Relaxed structures: Im-3m Li(100) on Cmcm YSi(111)

8 cells of Li(100) on 3 of YSi(111), with [010] along [11-2]; the film is strained by −0.8% and −1.9% in the plane and +2.6% along its normal. The learned potential PET-MAD placed the film on the substrate, for up to three pairs of terminations. DFT then relaxed up to 6 Å on each side of the interface, with the rest of the substrate held and the rest of the film rigid, and the same atoms of each slab alone.

The interface (Li56Si30Y30), relaxed in r2SCAN+rVV10:
116
Lattice="-4.071 5.5152 0 -12.9706 -5.5152 0 0 0 38.4" pbc="T T F"
Si -13.969 -3.34 7.056
Si -8.289 -3.34 7.056
Si -6.679 2.175 7.056
Y -12.527 -0.719 7.293
Y -6.846 -0.719 7.293
Y -5.237 4.796 7.293
Y -11.154 -4.028 7.864
Si -15.321 -1.49 7.927
Si -9.64 -1.49 7.927
Si -3.96 -1.49 7.927
Y -9.545 1.487 7.864
Y -3.864 1.487 7.864
Si -13.91 -0.582 9.82
Si -8.23 -0.582 9.82
Si -2.549 -0.582 9.82
Y -14.049 -3.53 9.997
Y -8.368 -3.53 9.997
Y -6.759 1.985 9.997
Y -11.121 -1.397 10.587
Y -5.441 -1.397 10.587
Y -3.831 4.118 10.587
Si -11.286 -4.337 10.767
Si -9.676 1.178 10.767
Si -3.996 1.178 10.767
Si -9.817 -3.464 12.554
Si -8.208 2.051 12.554
Si -2.527 2.051 12.554
Y -14.063 -0.89 12.732
Y -8.382 -0.89 12.732
Y -2.702 -0.89 12.732
Y -12.73 -4.272 13.336
Y -11.121 1.243 13.336
Y -5.44 1.243 13.336
Si -11.295 -1.698 13.514
Si -5.615 -1.698 13.514
Si -4.005 3.817 13.514
Si -15.508 -0.793 15.315
Si -9.836 -0.796 15.312
Si -4.149 -0.797 15.299
Y -9.998 -3.737 15.501
Y -8.39 1.773 15.479
Y -2.702 1.782 15.486
Y -12.74 -1.598 16.122
Y -7.061 -1.599 16.098
Y -5.452 3.921 16.093
Si -5.622 0.962 16.246
Si -12.912 -4.546 16.269
Si -11.308 0.967 16.268
Si -4.152 1.875 18.035
Si -11.428 -3.653 18.089
Si -9.818 1.867 18.052
Y -15.66 -1.088 18.231
Y -9.945 -1.086 18.235
Y -4.275 -1.076 18.203
Y -7.016 1.09 18.8
Y -1.335 1.113 18.833
Y -12.686 1.092 18.858
Si -7.094 -1.837 19.048
Si -5.555 3.653 19.023
Si -12.753 -1.843 19.082
Li -9.999 1.742 20.567
Li -4.077 1.888 20.56
Li -11.542 -3.859 20.664
Li -14.239 -1.464 21.091
Li -7.25 3.294 21.071
Li -8.538 -1.873 21.166
Li -5.841 -0.692 21.158
Li -4.698 4.6 21.232
Li -11.389 -1.121 21.501
Li -14.076 -3.768 22.496
Li -8.154 0.683 22.519
Li -13.141 1.168 22.474
Li -3.485 -0.056 22.723
Li -5.491 2.308 22.926
Li -6.265 -2.577 23.049
Li -15.828 -0.577 23.074
Li -11.45 -3.502 24.023
Li -10.76 0.467 24.141
Li -8.787 -1.857 24.24
Li -13.376 -1.242 24.315
Li -5.984 0.018 24.398
Li -3.153 2.324 24.428
Li -7.895 2.991 24.376
Li -5.316 4.957 24.432
Li -13.801 -3.63 26.109
Li -6.298 -2.251 26.109
Li -11.067 -1.562 26.109
Li -15.836 -0.872 26.109
Li -3.564 -0.183 26.109
Li -8.333 0.507 26.109
Li -13.103 1.196 26.109
Li -5.6 2.575 26.109
Li -11.419 -3.971 27.836
Li -8.685 -1.903 27.836
Li -13.454 -1.214 27.836
Li -5.951 0.165 27.836
Li -10.721 0.855 27.836
Li -3.218 2.233 27.836
Li -7.987 2.923 27.836
Li -5.253 4.991 27.836
Li -13.805 -3.621 29.569
Li -6.302 -2.243 29.569
Li -11.071 -1.553 29.569
Li -15.84 -0.864 29.569
Li -3.568 -0.174 29.569
Li -8.337 0.515 29.569
Li -13.106 1.204 29.569
Li -5.603 2.583 29.569
Li -11.423 -3.964 31.461
Li -8.69 -1.896 31.461
Li -13.459 -1.207 31.461
Li -5.956 0.172 31.461
Li -10.725 0.862 31.461
Li -3.222 2.24 31.461
Li -7.991 2.93 31.461
Li -5.258 4.998 31.461

The strained slab of Im-3m Li(100) alone (Li56), relaxed in r2SCAN+rVV10:
56
Lattice="-4.071 5.5152 0 -12.9706 -5.5152 0 0 0 24" pbc="T T F"
Li -11.446 -3.943 6.657
Li -8.704 -1.897 6.661
Li -13.478 -1.18 6.666
Li -5.965 0.184 6.652
Li -10.732 0.868 6.679
Li -3.234 2.254 6.667
Li -8.003 2.929 6.679
Li -5.276 4.996 6.683
Li -13.821 -3.61 8.552
Li -6.324 -2.226 8.555
Li -11.084 -1.558 8.551
Li -15.852 -0.856 8.56
Li -3.591 -0.166 8.552
Li -8.337 0.507 8.556
Li -13.131 1.217 8.556
Li -5.608 2.57 8.56
Li -11.444 -3.965 10.288
Li -8.704 -1.901 10.295
Li -13.463 -1.209 10.279
Li -5.964 0.166 10.302
Li -10.735 0.857 10.272
Li -3.224 2.239 10.283
Li -8.004 2.925 10.278
Li -5.276 4.99 10.273
Li -13.819 -3.63 11.995
Li -6.316 -2.251 11.995
Li -11.085 -1.562 11.995
Li -15.854 -0.872 11.995
Li -3.582 -0.183 11.995
Li -8.351 0.506 11.995
Li -13.121 1.196 11.995
Li -5.617 2.575 11.995
Li -11.437 -3.971 13.723
Li -8.703 -1.903 13.723
Li -13.472 -1.214 13.723
Li -5.969 0.165 13.723
Li -10.739 0.854 13.723
Li -3.236 2.233 13.723
Li -8.005 2.923 13.723
Li -5.271 4.991 13.723
Li -13.822 -3.622 15.455
Li -6.319 -2.243 15.455
Li -11.089 -1.553 15.455
Li -15.858 -0.864 15.455
Li -3.586 -0.175 15.455
Li -8.355 0.515 15.455
Li -13.124 1.204 15.455
Li -5.621 2.583 15.455
Li -11.441 -3.964 17.348
Li -8.708 -1.896 17.348
Li -13.477 -1.207 17.348
Li -5.974 0.172 17.348
Li -10.743 0.861 17.348
Li -3.24 2.24 17.348
Li -8.009 2.93 17.348
Li -5.276 4.998 17.348
